Relaxed crystal structures

SrB2H6 (R3m), relaxed in optB86b-vdW:
{"group": "R3m", "cell": {"a": 4.536, "c": 15.427}, "sites": [["Sr", "3a", 0, 0, 0], ["B", "3a", 0, 0, 0.2726], ["B", "3a", 0, 0, 0.3907], ["H", "9b", 0.1452, 0.8548, 0.2413], ["H", "9b", 0.1451, 0.8549, 0.4224]]}

SrHCl (P4/nmm), relaxed in optB86b-vdW:
{"group": "P4/nmm", "origin": 2, "cell": {"a": 4.076, "c": 6.924}, "sites": [["Sr", "2c", 0.25, 0.25, 0.2027], ["Cl", "2c", 0.25, 0.25, 0.6479], ["H", "2a", 0.75, 0.25, 0]]}

Sr(OH)2 (Pnma), relaxed in optB86b-vdW:
{"group": "Pnma", "cell": {"a": 9.832, "b": 3.901, "c": 6.021}, "sites": [["Sr", "4c", 0.1597, 0.25, 0.1027], ["O", "4c", 0.3936, 0.25, 0.347], ["O", "4c", 0.3752, 0.25, 0.8734], ["H", "4c", 0.4081, 0.25, 0.185], ["H", "4c", 0.4744, 0.25, 0.8719]]}

SrHF (F-43m), relaxed in optB86b-vdW:
{"group": "F-43m", "cell": {"a": 5.808}, "sites": [["Sr", "4a", 0, 0, 0], ["H", "4c", 0.25, 0.25, 0.25], ["F", "4d", 0.75, 0.75, 0.75]]}

SrMgH4 (Cmc21), relaxed in optB86b-vdW:
{"group": "Cmc2_1", "cell": {"a": 3.957, "b": 13.436, "c": 5.55}, "sites": [["Sr", "4a", 0.5, 0.3495, 0.455], ["Mg", "4a", 0, 0.4145, -0.0022], ["H", "4a", 0, 0.3325, 0.7207], ["H", "4a", 0, 0.2987, 0.203], ["H", "4a", 0, 0.461, 0.3415], ["H", "4a", 0.5, 0.4253, 0.0274]]}

SrMgH2F2 (Cmc21), relaxed in optB86b-vdW:
{"group": "Cmc2_1", "cell": {"a": 3.93, "b": 14.187, "c": 5.644}, "sites": [["Sr", "4a", 0.5, 0.3438, 0.455], ["Mg", "4a", 0, 0.4203, 0.0065], ["F", "4a", 0, 0.3389, 0.7241], ["F", "4a", 0, 0.3, 0.2002], ["H", "4a", 0, 0.4648, 0.3418], ["H", "4a", 0.5, 0.423, 0.0346]]}

Sr(OH)2 (P-3m1), relaxed in optB86b-vdW:
{"group": "P-3m1", "cell": {"a": 3.857, "c": 4.911}, "sites": [["Sr", "1a", 0, 0, 0], ["O", "2d", "1/3", "2/3", 0.2442], ["H", "2d", "1/3", "2/3", 0.4425]]}

SrHF (Pnma), relaxed in optB86b-vdW:
{"group": "Pnma", "cell": {"a": 6.417, "b": 3.853, "c": 7.391}, "sites": [["Sr", "4c", 0.2419, 0.25, 0.1119], ["F", "4c", 0.3572, 0.25, 0.4271], ["H", "4c", 0.9726, 0.25, 0.6699]]}

SrHF (P-62m), relaxed in optB86b-vdW:
{"group": "P-62m", "cell": {"a": 6.426, "c": 3.777}, "sites": [["Sr", "1b", 0, 0, 0.5], ["Sr", "2c", "1/3", "2/3", 0], ["F", "3f", 0.2566, 0, 0], ["H", "3g", 0.5866, 0, 0.5]]}

SrCaH2F2 (P21/m), relaxed in optB86b-vdW:
{"group": "P2_1/m", "cell": {"a": 6.233, "b": 3.754, "c": 7.134, "beta": 87.99}, "sites": [["Sr", "2e", 0.2452, 0.25, 0.1146], ["Ca", "2e", 0.7407, 0.25, 0.3987], ["F", "2e", 0.363, 0.25, 0.4392], ["F", "2e", 0.8508, 0.25, 0.0908], ["H", "2e", 0.9688, 0.25, 0.6595], ["H", "2e", 0.4826, 0.25, 0.8269]]}

SrHF (P4/nmm), relaxed in optB86b-vdW:
{"group": "P4/nmm", "origin": 2, "cell": {"a": 4.117, "c": 5.81}, "sites": [["Sr", "2c", 0.25, 0.25, 0.2532], ["H", "2a", 0.75, 0.25, 0], ["F", "2b", 0.75, 0.25, 0.5]]}

SrHF (P42/mmc), relaxed in optB86b-vdW:
{"group": "P4_2/mmc", "cell": {"a": 4.104, "c": 5.81}, "sites": [["Sr", "2c", 0, 0.5, 0], ["H", "2e", 0, 0, 0.25], ["F", "2f", 0.5, 0.5, 0.25]]}
